Relaxed structures: AlZn on amorphous Al2O3

The learned potential PET-MAD made the oxide and the electrode by melting and quenching. DFT then relaxed the atoms toward forces of 0.1 eV/Å.

A periodic stack of oxide and electrode (Al96O87Zn38), relaxed in r2SCAN:
221
Lattice="10.5 0 0 0 10.5 0 0 0 27.3806" pbc="T T T"
Al 9.827 3.423 0.353
O 1.822 6.041 0.452
O 6.849 5.785 0.588
Al 0.175 6.442 0.626
O 1.12 3.304 0.993
O 4.214 1.806 1.12
O 4.052 4.706 1.088
O 9.009 1.996 1.152
O 6.468 3.311 1.291
O 9.768 5.017 1.265
O 2.386 9.669 1.291
O 6.6 0.311 1.373
Al 4.817 10.492 1.426
Al 9.869 0.451 1.507
Al 7.334 1.851 1.713
Al 7.181 9.103 1.677
O 0.18 7.819 1.801
Al 4.799 3.285 1.899
Al 2.748 5.642 1.851
O 5.401 8.73 1.895
O 0.78 1.127 2.228
O 8.868 9.707 2.308
Al 6.885 5.981 2.357
Al 1.731 8.436 2.354
O 7.694 7.55 2.548
O 3.002 7.267 2.611
Al 1.263 2.981 2.736
Al 2.325 0.452 2.828
Al 9.476 4.802 3.01
O 4.092 0.14 3.099
Al 9.331 7.988 3.064
O 2.059 4.728 3.216
O 7.757 4.691 3.214
Al 4.641 7.742 3.156
O 5.392 6.147 3.282
O 7.375 1.947 3.43
O 5.204 3.51 3.596
O 2.436 2.058 3.671
O 10.273 3.375 3.666
O 9.84 6.32 3.656
O 1.494 9.573 3.737
Al 6.999 3.506 4.334
Al 4.752 4.858 4.707
O 4.675 8.627 4.694
Al 4.759 10.41 4.747
O 9.73 8.423 4.78
O 9.618 0.709 4.872
Al 7.825 1.053 4.896
Al 2.219 5.269 5.024
Al 0.226 9.819 5.006
Al 9.989 2.47 5.22
O 3.696 6.27 5.217
O 6.357 0.276 5.25
Al 2.656 2.292 5.41
Al 9.919 6.689 5.401
O 8.256 2.741 5.526
O 3.32 3.906 5.477
O 6.249 4.581 5.597
O 3.415 0.674 5.759
O 0.936 6.015 5.812
O 1.017 2.514 6.05
Al 4.433 7.603 6.129
O 8.542 6.137 6.189
O 0.967 9.765 6.594
Al 7.014 5.699 6.76
O 5.814 6.973 6.94
Al 2.63 10.222 7.112
O 3.642 8.738 7.227
Al 10.382 9.42 8.123
Zn 1.212 2.96 8.214
Zn 6.576 2.928 8.606
Zn 3.936 3.117 8.555
Al 8.221 0.495 8.757
Zn 9.056 2.911 8.92
Zn 6.112 7.178 9.015
Al 4.168 8.999 9.007
Al 5.394 0.809 9.205
Zn 2.734 1.1 9.215
Zn 7.727 5.061 9.217
Zn 10.247 5.072 9.217
Zn 0.989 7.208 9.339
Al 8.867 7.437 9.354
Al 2.333 4.942 9.479
Zn 0.149 1.123 9.595
Al 5.127 4.935 9.782
Al 1.731 9.515 10.148
Al 6.854 9.255 10.25
Al 3.437 7.096 10.71
Zn 9.395 9.693 11.015
Al 4.471 2.553 11.166
Al 9.995 3.206 11.314
Zn 7.018 3.519 11.486
Al 7.129 6.278 11.56
Zn 4.98 10.455 11.833
Zn 0.321 5.573 11.949
Zn 0.806 7.98 11.992
Al 1.113 1.173 12.11
Al 2.29 3.858 12.296
Al 4.758 5.155 12.567
Al 5.225 7.984 12.731
Al 2.756 9.487 12.907
Zn 7.381 9.909 12.908
Al 8.855 7.548 13.093
Al 8.7 4.64 13.219
Zn 6.202 1.711 13.291
Al 9.041 1.711 13.364
Zn 10.275 9.757 13.448
Zn 3.505 1.655 13.451
Al 2.557 6.634 13.5
Al 1.158 2.843 14.66
Al 6.391 3.903 14.701
Zn 0.116 5.712 14.693
Zn 3.432 4.213 15.023
Zn 5.143 6.197 14.958
Zn 3.838 8.465 15.139
Al 6.663 8.472 15.119
Al 2.549 0.287 15.453
Zn 10.348 0.638 15.514
Al 7.922 6.086 15.48
Al 7.641 0.658 15.568
Zn 9.062 3.334 15.551
Al 9.63 8.407 15.748
Al 4.927 1.83 15.764
Zn 1.664 7.28 15.959
Zn 1.086 4.529 16.891
Al 5.093 9.818 17.123
Zn 5.111 4.182 17.282
Zn 1.151 2.016 17.371
Al 7.241 2.66 17.506
Zn 5.272 7.078 17.45
Al 3.115 5.863 17.738
Al 9.534 6.223 17.717
Zn 7.528 7.938 17.728
Al 1.068 9.701 17.66
Al 9.449 0.982 18.017
Zn 9.451 3.7 18.144
Zn 3.051 0.641 18.231
Zn 7.228 10.472 18.367
Al 7.094 5.302 18.537
Zn 1.121 7.249 18.53
Zn 3.323 8.505 18.477
Zn 5.197 1.696 18.595
Al 3.017 3.248 18.585
Zn 9.505 8.824 18.874
O 2.468 3.746 20.241
Al 2.611 5.577 20.345
O 6.997 5.184 20.387
O 3.633 8.585 20.509
Al 8.712 4.358 20.634
O 6.671 10.182 20.867
O 9.328 8.366 20.967
O 8.082 2.685 21.137
Al 5.106 9.267 21.133
O 10.378 3.618 21.205
O 1.504 6.869 21.211
O 6.163 7.756 21.196
O 4.035 5.663 21.443
Al 5.773 6.019 21.38
Al 7.684 8.74 21.352
O 0.599 1.308 21.51
Al 1.571 2.968 21.538
Al 7.044 1.315 21.592
Al 10.315 7.179 21.803
O 9.369 5.677 21.885
Al 2.72 8.073 21.923
Al 9.56 2.048 21.972
O 8.511 0.64 22.518
O 5.699 1.83 22.467
O 2.68 1.889 22.575
O 1.65 9.278 22.645
O 4.452 9.803 22.635
Al 1.548 0.532 22.74
O 1.709 4.487 22.761
Al 10.411 4.559 22.91
O 7.652 8.643 23.132
O 6.213 5.907 23.163
Al 4.244 2.183 23.273
Al 3.195 5.314 23.355
O 3.218 7.17 23.358
O 9.952 2.907 23.487
O 4.42 3.93 23.575
O 0.025 7.43 23.628
Al 6.572 7.495 23.912
Al 8.335 10.15 23.989
Al 6.015 4.425 24.17
Al 5.077 10.096 24.213
O 0.712 0.26 24.312
O 7.37 3.297 24.296
Al 0.864 8.924 24.271
O 6.72 0.105 24.599
O 9.738 5.095 24.551
O 5.211 8.349 24.689
O 4.283 1.137 24.755
Al 9.382 6.765 24.923
Al 9.153 3.422 24.985
O 9.407 9.111 25.011
Al 7.107 1.729 25.138
O 8.818 1.268 25.241
O 3.118 5.661 25.169
Al 3.629 7.423 25.166
O 7.553 6.906 25.276
O 2.259 8.71 25.577
Al 0.011 0.927 25.826
O 5.691 4.753 25.891
O 0.159 2.79 26.152
O 3.386 3.22 26.387
O 6.144 2.242 26.463
O 1.762 0.936 26.607
Al 4.453 1.692 26.555
O 8.466 3.828 26.631
Al 3.999 5.062 26.588
O 9.907 7.204 26.613
O 4.635 6.934 26.691
Al 9.11 8.824 26.726
Al 6.444 7.071 26.793
Al 1.825 2.679 26.895
Al 2.61 9.916 26.913
O 4.316 10.368 27.015
Al 6.794 4.074 27.113
O 10.008 10.267 27.241
O 7.48 8.523 27.36

A periodic stack of oxide and electrode (Al96O87Zn38), relaxed in r2SCAN:
221
Lattice="10.5 0 0 0 10.5 0 0 0 27.6845" pbc="T T T"
Al 2.638 5.937 0.245
O 6.06 3.435 0.262
O 8.802 4.343 0.294
Al 0.248 0.531 0.406
O 6.052 5.909 0.487
O 3.865 1.382 0.623
Al 5.631 1.774 0.597
O 3.33 4.195 0.566
Al 2.656 2.639 0.922
O 1.58 9.897 0.876
Al 3.402 10.146 0.86
O 0.891 5.995 0.969
Al 7.167 4.665 1.134
Al 0.929 7.937 1.112
Al 5.469 7.531 1.181
Al 9.93 5.183 1.438
O 9.625 8.249 1.353
O 3.802 6.73 1.534
O 4.798 9.397 1.668
O 9.986 1.159 1.858
O 8.536 6.039 2.188
O 6.012 1.372 2.255
O 7.895 9.715 2.496
O 2.126 2.408 2.609
O 6.433 7.578 2.648
O 0.021 4.096 2.666
Al 8.279 7.914 2.715
Al 6.136 10.118 2.72
Al 0.346 2.38 2.842
O 7.134 4.044 2.784
O 1.686 7.855 2.753
Al 3.047 6.646 3.154
Al 9.062 0.391 3.353
Al 6.434 2.623 3.623
O 2.457 5.043 3.643
Al 7.874 5.419 3.832
O 7.723 1.392 4.06
Al 2.84 3.268 4.089
O 10.271 1.524 4.224
O 4.621 2.899 4.19
Al 0.856 8.403 4.207
Al 0.619 4.96 4.265
O 5.791 9.504 4.304
O 9.94 9.465 4.257
O 8.239 7.256 4.385
Al 5.867 7.61 4.422
O 4.007 7.342 4.509
O 6.219 5.795 4.64
O 9.327 4.849 4.763
O 0.723 6.718 4.886
O 1.251 3.449 5.08
O 1.958 9.197 5.306
O 6.955 3.318 5.375
O 3.008 1.632 5.768
Al 0.285 2.081 5.802
Al 7.705 1.68 5.871
Al 4.627 2.301 5.944
Al 3.253 8.141 5.929
Al 6.228 4.763 6.062
Al 5.9 9.843 6.062
Al 9.755 9.823 6.114
O 5.929 1.141 6.232
Al 8.035 7.312 6.182
O 6.466 8.092 6.193
O 8.174 10.494 6.286
Al 2.452 0.106 6.538
O 9.232 2.674 6.506
Al 9.101 4.45 6.489
O 4.167 9.514 6.491
O 0.569 0.491 6.553
O 4.781 3.963 6.735
Al 0.535 6.88 6.689
O 9.637 8.069 6.655
O 7.724 5.589 6.774
O 2.219 7.267 7.106
O 0.02 5.273 7.2
Al 4.455 3.911 8.541
Al 2.069 7.594 8.973
Al 0.408 5.111 9.058
Al 3 10.02 9.133
Zn 4.418 1.553 9.296
Zn 2.141 2.996 9.501
Zn 9.32 3.16 9.53
Zn 6.596 3.168 9.691
Zn 2.99 5.418 9.817
Zn 10.04 7.436 9.904
Zn 5.741 5.529 10.026
Zn 4.463 7.772 10.001
Al 5.907 9.979 9.984
Zn 7.237 7.721 10.183
Al 8.408 5.396 10.326
Zn 0.16 1.264 10.522
Zn 8.941 9.542 10.64
Al 7.998 1.379 10.734
Al 1.062 9.287 11.054
Al 2.704 1.159 11.335
Zn 5.362 1.49 11.685
Zn 1.516 4.319 11.698
Zn 2.246 7.009 11.812
Al 9.39 3.513 12.146
Zn 3.955 5.078 12.135
Zn 10.217 6.261 12.258
Al 4.115 9.306 12.267
Al 6.27 3.865 12.378
Al 5.954 6.767 12.388
Zn 7.084 10.104 12.553
Zn 0.959 2.144 13.059
Zn 8.238 7.891 13.098
Al 3.796 2.919 13.506
Zn 8.078 5.348 13.591
Zn 9.594 9.984 13.636
Al 1.629 8.795 13.725
Al 8.005 1.848 13.777
Zn 3.821 6.973 14.087
Al 1.665 5.539 14.227
Al 5.372 0.747 14.265
Zn 5.968 8.683 14.419
Zn 2.52 0.776 14.548
Zn 10.055 4.038 14.772
Zn 10.181 7.179 14.813
Zn 6.038 3.276 15.146
Zn 10.287 1.409 15.238
Al 6.136 6.148 15.23
Zn 1.869 3.155 15.469
Al 3.666 9.218 15.542
Al 3.889 4.766 15.724
Zn 8.095 8.326 15.803
Zn 0.292 9.474 15.998
Zn 8.485 5.6 16.148
Al 6.923 0.351 16.44
Al 8.332 2.915 16.452
Al 4.322 1.426 16.734
Al 1.912 7.355 16.673
Zn 5.613 8.229 17.123
Zn 1.553 1.149 17.232
Al 6.171 4.255 17.72
Al 9.424 0.613 17.849
Al 9.69 7.348 17.954
Al 3.002 3.434 18.186
Zn 1.121 5.336 18.181
Al 4.039 5.952 18.211
Zn 7.751 9.151 18.348
Al 8.838 4.86 18.631
Al 0.878 9.354 18.648
Zn 5.435 10.338 18.648
Al 0.27 2.882 18.741
Al 3.479 8.561 18.738
Al 6.844 6.695 18.889
Zn 7.915 2.45 19.046
Al 3.034 0.776 19.284
Al 5.319 2.431 19.454
Al 7.157 0.385 20.436
O 0.322 2.459 20.505
O 3.403 8.341 20.566
O 6.433 7.064 20.693
O 1.435 5.009 21.098
Al 9.936 1.063 21.157
O 5.565 3.075 21.181
O 8.68 10.297 21.197
Al 4.785 7.562 21.267
Al 1.983 9.263 21.276
O 4.247 5.828 21.537
Al 0.323 6.29 21.563
O 9.35 7.266 21.551
Al 0.462 3.503 21.93
Al 5.527 4.686 21.9
O 0.481 10.26 21.872
Al 7.626 6.956 21.992
Al 2.885 4.75 22.149
O 6.52 0.628 22.205
O 1.411 7.581 22.185
Al 9.382 9.016 22.205
O 2.103 3.141 22.556
O 5.166 8.721 22.555
Al 5.592 2.075 22.713
O 9.675 2.141 22.678
O 10.213 4.96 22.793
O 6.861 5.511 22.808
O 7.755 8.439 22.922
O 2.536 9.831 22.966
O 4.492 3.915 23.219
Al 6.681 9.732 23.398
O 4.291 1.147 23.528
O 6.953 2.911 23.648
O 2.695 5.562 23.748
Al 4.105 9.538 23.706
Al 8.384 1.888 23.836
Al 2.922 2.195 23.776
Al 2.055 7.166 23.779
O 10.018 9.3 23.836
Al 1.016 10.309 23.791
Al 6.929 4.565 24.352
O 7.836 0.313 24.483
O 1.416 1.413 24.507
Al 10.204 5.299 24.498
O 3.265 8.117 24.646
O 0.527 6.844 24.697
O 5.56 9.607 24.825
Al 3.855 4.742 24.87
O 8.509 4.955 25.079
O 2.986 3.2 25.291
Al 10.27 8.36 25.281
O 5.601 4.651 25.49
O 1.173 9.464 25.561
O 8.71 2.294 25.678
O 0.283 4.045 25.687
Al 1.39 2.642 25.823
Al 8.018 0.765 26.204
Al 2.605 8.662 26.176
Al 9.116 3.846 26.345
O 9.082 7.83 26.344
O 3.627 5.716 26.42
Al 5.652 9.627 26.566
O 3.909 9.569 26.92
O 6.41 0.723 27.022
O 9.202 10.426 27.242
Al 4.985 4.77 27.253
O 2.019 7.607 27.398
O 1.248 2.026 27.51
O 6.654 8.557 27.616
Al 8.512 8.734 27.666

A periodic stack of oxide and electrode (Al96O87Zn38), relaxed in r2SCAN:
221
Lattice="10.5 0 0 0 10.5 0 0 0 27.6586" pbc="T T T"
O 0.003 7.169 0.047
O 5.089 2.266 0.053
O 4.377 5.236 0.079
O 7.234 3.948 0.206
O 6.357 10.128 0.169
Al 1.264 3.121 0.282
Al 6.148 8.432 0.375
O 0.758 1.394 0.516
Al 5.545 3.957 0.52
O 7.804 7.827 0.797
Al 2.809 5.154 0.908
Al 6.167 1.101 0.985
O 0.738 9.36 1.115
Al 8.448 3.3 1.237
O 10.213 3.755 1.249
O 4.773 8.088 1.351
O 7.896 1.57 1.546
O 2.662 3.437 1.467
Al 0.612 7.668 1.798
Al 1.246 0.358 1.905
O 1.91 6.336 1.852
O 5.306 3.829 2.32
O 9.631 6.702 2.4
O 5.176 1.196 2.472
Al 3.782 2.557 2.583
Al 8.033 7.467 2.591
O 2.742 0.791 2.674
O 8.28 4.283 2.738
Al 9.97 4.958 2.659
O 6.507 6.494 2.74
Al 8.584 0.458 2.775
Al 4.955 7.404 2.908
O 10.364 0.531 3.017
O 8.011 9.265 3.028
Al 6.593 4.75 3.179
Al 4.205 0.006 3.34
O 3.916 6.165 3.6
O 1.169 7.942 3.625
Al 2.095 6.345 3.661
O 0.748 5.08 3.884
O 4.756 8.911 3.897
O 3.176 3.014 4.22
O 8.356 1.005 4.421
O 8.05 7.296 4.66
Al 10.311 0.57 4.822
Al 8.052 9.032 4.84
O 6.717 4.731 4.899
O 4.222 0.646 4.973
O 0.266 2.165 5.315
Al 0.627 8.499 5.264
O 9.646 9.496 5.323
Al 1.834 2.951 5.467
Al 4.059 5.935 5.478
O 2.323 6.223 5.459
O 1.471 10.097 5.457
Al 4.304 2.46 5.563
Al 7.923 5.83 5.628
O 9.37 4.832 5.719
Al 0.604 5.584 5.726
Al 5.156 8.922 5.725
O 6.749 9.847 5.746
Al 7.311 1.152 5.829
O 6.03 2.341 5.884
O 5.135 7.211 5.906
O 4.433 4.303 6.111
Al 2.936 0.226 6.165
O 0.121 7.189 6.308
O 2.851 1.947 6.538
Al 9.884 3.295 6.536
O 1.092 4.1 6.541
Al 6.149 4.079 6.579
O 8.543 2.054 6.787
O 3.997 9.558 6.974
O 7.125 5.495 7.177
Zn 10.064 6.839 8.325
Al 8.409 2.04 8.599
Al 7.493 6.007 8.848
Al 4.372 9.673 8.771
Al 5.871 3.032 9.204
Zn 6.869 10.495 9.226
Al 9.737 4.349 9.276
Zn 0.781 2.075 9.412
Al 2.805 3.722 9.381
Zn 1.663 5.948 9.556
Zn 3.904 1.456 9.704
Al 4.758 5.628 9.737
Zn 5.956 7.958 9.714
Zn 8.485 8.278 9.726
Al 9.81 0.006 9.805
Zn 2.059 10.257 10.001
Al 0.653 8.171 10.308
Zn 3.35 7.912 10.468
Al 7.264 4.539 11.079
Al 8.906 2.255 11.269
Zn 6.14 1.401 11.413
Zn 9.596 6.19 11.361
Al 0.693 3.94 11.508
Zn 4.459 3.366 11.633
Zn 7.852 9.904 11.704
Al 2.273 1.634 11.801
Zn 2.728 5.556 11.912
Zn 7.264 7.268 11.992
Al 5.149 9.378 12.09
Zn 5.242 5.751 12.42
Al 0.911 7.898 12.978
Zn 3.548 7.677 13.254
Al 0.177 1.819 13.426
Al 8.877 4.196 13.439
Zn 4.316 1.315 13.526
Zn 7.967 1.299 13.502
Al 6.194 3.428 13.724
Zn 1.974 10.24 13.704
Al 2.585 3.515 13.819
Zn 0.752 5.434 13.918
Al 9.681 9.722 13.852
Zn 7.021 8.944 14.091
Zn 9.143 7.071 14.185
Zn 6.911 6.032 14.386
Zn 4.48 9.507 14.745
Al 4.315 5.551 14.863
Al 6.317 1.14 15.428
Zn 0.162 3.42 15.416
Al 2.182 7.201 15.461
Al 2.102 1.542 15.711
Zn 4.37 2.976 15.696
Al 9.27 1.228 15.887
Al 7.848 3.687 16.038
Al 1.019 9.526 16.191
Al 8.637 8.93 16.335
Zn 5.897 6.716 16.614
Zn 5.99 9.288 16.801
Zn 8.516 6.259 16.857
Al 0.477 5.389 16.985
Zn 3.549 8.922 17.272
Zn 4.327 4.862 17.633
Al 6.018 2.484 17.868
Al 0.719 2.615 17.9
Zn 7.504 0.274 18.139
Zn 3.407 2.444 18.121
Zn 2.224 6.922 18.065
Zn 2.129 0.302 18.23
Zn 10.286 7.861 18.183
Al 10.075 10.491 18.379
Al 6.838 4.989 18.481
Al 8.723 2.562 18.704
Al 7.421 7.896 18.715
Al 4.827 0.207 18.821
Al 4.733 7.254 18.947
Al 2.12 4.555 18.957
Zn 9.397 5.63 19.248
O 8.612 2.654 20.546
O 3.92 7.566 20.602
Al 7.271 3.818 20.733
O 5.134 10.346 20.667
O 2.022 4.822 20.788
Al 2.428 6.566 20.904
O 0.943 7.44 21.256
O 0.69 2.23 21.474
O 5.997 2.66 21.539
Al 4.137 9.099 21.485
O 2.537 9.988 21.473
Al 8.919 6.314 21.607
O 10.226 10.302 21.602
Al 6.217 0.86 21.67
Al 9.469 1.565 21.68
Al 0.992 9.103 21.652
O 3.106 2.509 21.821
O 7.895 0.476 21.863
Al 2.021 1.108 21.968
Al 1.657 3.618 21.983
O 7.657 5.015 22.044
O 8.391 7.926 22.028
Al 4.551 3.25 22.406
Al 8.757 9.531 22.408
O 4.848 4.987 22.52
O 2.641 6.448 22.775
O 9.98 5.98 23.058
O 4.586 8.473 23.075
O 5.563 0.581 23.276
Al 6.461 4.954 23.288
Al 1.01 6.947 23.29
O 9.47 2.256 23.381
O 0.986 8.706 23.402
Al 4.27 6.546 23.489
O 1.469 0.875 23.642
O 1.606 3.648 23.844
O 6.098 6.458 24.082
O 9.246 9.868 24.101
O 4.337 2.951 24.174
O 6.783 3.465 24.175
Al 0.508 2.248 24.349
Al 5.052 9.65 24.483
Al 0.531 10.052 24.465
Al 5.759 1.841 24.592
Al 8.358 2.825 24.652
Al 9.656 5.706 24.797
Al 3.046 3.86 25.015
O 6.785 9.165 24.967
O 3.739 5.59 25.09
O 0.765 6.42 25.065
O 7.466 1.411 25.317
O 9.42 4.058 25.286
Al 6.904 7.43 25.251
Al 8.132 10.277 25.422
O 4.735 0.681 25.509
O 10.468 1.151 25.648
O 4.085 8.521 25.553
O 8.57 6.952 25.655
O 1.234 9.454 25.996
O 2.607 2.691 26.353
Al 4.264 6.665 26.479
Al 1.228 6.446 26.72
O 5.953 7.205 26.705
Al 2.829 9.052 26.678
Al 3.779 1.369 26.801
O 9.129 9.644 26.8
Al 0.257 0.015 27.089
O 2.701 7.291 27.144
Al 9.02 7.887 27.194
O 1.586 4.821 27.276
O 3.105 10.497 27.591

A periodic stack of oxide and electrode (Al96O87Zn38), relaxed in r2SCAN:
221
Lattice="10.5 0 0 0 10.5 0 0 0 28.1992" pbc="T T T"
O 7.813 9.998 0.086
O 4.427 3.136 0.174
Al 3.53 1.616 0.263
O 5.493 7.833 0.416
Al 9.116 5.675 0.521
Al 1.902 5.85 0.485
O 4.898 0.292 0.594
Al 4.263 9.14 0.65
Al 6.012 3.552 0.811
O 8.514 3.972 0.822
Al 9.675 9.982 0.773
O 1.046 9.979 0.939
Al 6.613 0.383 1.005
O 0.255 5.408 0.996
O 9.671 1.209 1.054
O 6.953 2.091 1.073
O 7.99 6.792 1.057
O 2.074 7.484 1.161
Al 1.045 1.236 1.547
Al 6.386 6.735 1.58
O 5.569 5.096 1.729
Al 8.722 2.463 1.886
O 2.873 1.674 2.077
O 2.389 4.902 2.08
O 9.334 9.066 2.221
O 3.799 9.23 2.376
O 0.155 2.856 2.562
Al 0.666 4.571 2.563
O 6.627 10.047 2.627
Al 4.017 5.083 2.728
Al 2.668 7.895 2.756
O 6.671 7.462 3.198
Al 7.865 8.821 3.177
O 0.668 0.464 3.33
O 3.99 6.772 3.256
O 7.986 2.186 3.44
Al 4.993 10.03 3.457
Al 3.484 2.304 3.618
Al 0.013 9.351 3.561
O 1.314 8.152 3.828
O 4.933 1.238 3.913
O 10.306 5.141 3.913
O 4.292 3.887 3.971
Al 0.433 1.98 4.174
Al 5.312 7.305 4.362
Al 6.679 1.705 4.475
O 2.009 2.78 4.57
O 9.021 8.971 4.559
O 5.053 8.951 4.814
O 5.592 5.936 5.375
O 2.156 5.963 5.43
O 7.174 0.412 5.596
O 10.028 1.63 5.589
O 6.321 3.008 5.595
Al 9.915 5.283 5.584
Al 1.339 7.494 5.588
Al 2.084 4.256 5.75
Al 5.057 4.253 5.799
O 10.167 6.977 6.055
O 8.295 4.976 6.198
Al 9.004 8.312 6.224
O 1.367 9.04 6.34
Al 8.692 0.758 6.4
O 0.431 4.033 6.421
O 7.399 7.715 6.503
O 3.553 3.842 6.643
Al 6.902 6.079 6.631
Zn 5.886 9.534 6.693
Al 7.434 3.549 6.891
O 9.374 9.789 7.125
Al 10.409 2.535 7.294
O 8.549 2.305 7.39
O 6.157 4.664 7.424
Al 0.68 9.956 7.663
O 0.737 1.174 7.925
Al 3.369 3.756 8.506
Zn 4.591 8.767 8.564
Al 3.483 6.287 9.34
Al 2.236 8.73 9.53
Al 1.093 4.325 9.629
Zn 6.396 10.23 9.654
Al 4.586 1.819 9.785
Zn 9.697 6.186 9.985
Zn 5.246 4.557 10.143
Zn 10.344 8.719 10.237
Zn 9.261 3.584 10.25
Zn 5.665 7.323 10.356
Zn 7.966 8.085 10.36
Al 7.15 2.259 10.595
Zn 8.591 10.484 10.789
Zn 0.532 0.64 10.866
Al 7.444 5.479 10.971
Zn 1.417 6.675 11.03
Al 4.267 9.726 11
Zn 2.869 4.531 11.594
Zn 2.84 1.392 11.665
Zn 0.728 2.991 11.909
Al 3.762 7.101 12.084
Zn 1.861 9.209 12.14
Al 4.926 3.029 12.32
Al 6.305 0.226 12.458
Zn 9.851 7.02 12.585
Al 9.152 1.455 12.854
Al 6.383 7.651 12.906
Al 9.089 4.37 12.95
Al 8.517 9.148 13.342
Zn 6.539 5.043 13.427
Zn 2.498 3.415 13.843
Zn 1.764 6.256 13.797
Zn 6.987 2.416 13.931
Al 1.353 0.904 13.954
Al 3.952 9.211 13.988
Zn 4.134 1.294 14.163
Al 0.702 8.684 14.456
Al 4.482 6.456 14.601
Zn 0.386 4.283 14.964
Zn 6.457 10.383 14.983
Zn 9.453 0.233 15.197
Al 4.958 3.78 15.229
Zn 9.553 6.566 15.217
Al 8.316 4.104 15.615
Zn 6.884 6.228 15.807
Zn 2.639 2.203 16.118
Zn 2.735 5.055 16.061
Al 8.09 8.564 16.124
Al 2.694 7.858 16.208
Zn 3.973 0.013 16.437
Zn 5.442 8.257 16.352
Zn 6.719 2.095 16.492
Al 10.3 2.257 16.613
Al 1.341 10.279 16.642
Al 5.996 4.35 17.745
Zn 6.276 10.46 17.673
Zn 10.237 4.911 17.803
Zn 9.867 7.456 17.891
Al 9.376 10.138 18.014
Al 1.906 3.443 18.207
Al 4.521 2.03 18.31
Zn 2.021 6.346 18.292
Al 8.246 3.059 18.463
Zn 5.38 6.765 18.603
Al 3.868 8.881 18.66
Al 7.925 5.933 18.77
Zn 7.316 8.543 18.925
Al 1.134 8.885 19.166
Al 0.057 1.84 19.344
Al 3.874 4.692 19.251
Al 2.535 0.765 19.635
Al 7.798 0.705 19.874
Al 5.262 0.099 20.253
O 8.553 5.781 20.465
Al 9.683 4.384 20.651
Al 9.691 7.136 20.726
O 0.503 8.396 20.872
O 10.453 2.721 20.999
O 3.994 4.157 21.06
O 0.356 5.658 21.293
O 2.51 1.271 21.447
O 8.583 0.692 21.671
Al 3.012 2.903 21.885
O 6.339 6.173 21.866
O 8.551 8.008 21.876
O 8.528 3.841 22.148
Al 4.85 5.289 22.115
Al 9.257 2.233 22.197
Al 1.738 5.727 22.386
Al 3.74 0.346 22.526
O 3.474 6.335 22.528
Al 1.096 8.717 22.468
Al 8.745 9.649 22.491
O 2.762 9.214 22.564
Al 7.357 4.969 22.746
Al 7.022 7.575 22.84
O 2.06 4.026 22.959
O 3.966 2.182 23.211
O 5.823 4.168 23.245
O 10.361 9.689 23.309
O 1.193 7.151 23.358
Al 3.638 7.899 23.426
O 5.394 8.046 23.488
O 7.422 9.36 23.621
O 9.522 2.119 23.95
O 7.767 6.245 23.951
Al 5.3 2.75 24.217
O 4.268 10.378 24.235
Al 5.834 9.58 24.354
O 6.616 1.696 24.713
Al 2.61 3.863 24.688
O 10.157 5.17 24.86
Al 10.189 3.417 25.045
Al 8.274 1.48 25.125
O 2.336 5.545 25.09
Al 0.832 6.562 25.089
O 3.165 8.083 25.139
Al 10.361 9.547 25.087
O 9.974 7.777 25.232
O 1.34 2.82 25.435
O 4.222 3.601 25.433
Al 8.709 6.479 25.445
O 8.859 10.378 25.677
O 1.257 10.314 25.795
Al 3.629 9.779 25.906
O 5.464 9.229 26.101
O 8.901 2.801 26.202
O 4.942 6.269 26.311
Al 3.146 6.647 26.278
O 7.576 7.681 26.341
Al 1.763 1.371 26.464
O 3.467 0.96 26.658
Al 5.878 7.651 26.804
O 1.419 7.024 26.93
Al 8.412 9.114 26.902
Al 4.616 4.463 26.975
O 8.827 5.476 26.965
Al 8.098 3.906 27.263
O 6.39 4.165 27.35
O 3.129 8.973 27.532
O 3.17 5.329 27.621
O 10.011 8.844 27.617
Al 1.366 8.601 27.995
O 1.687 1.892 28.142
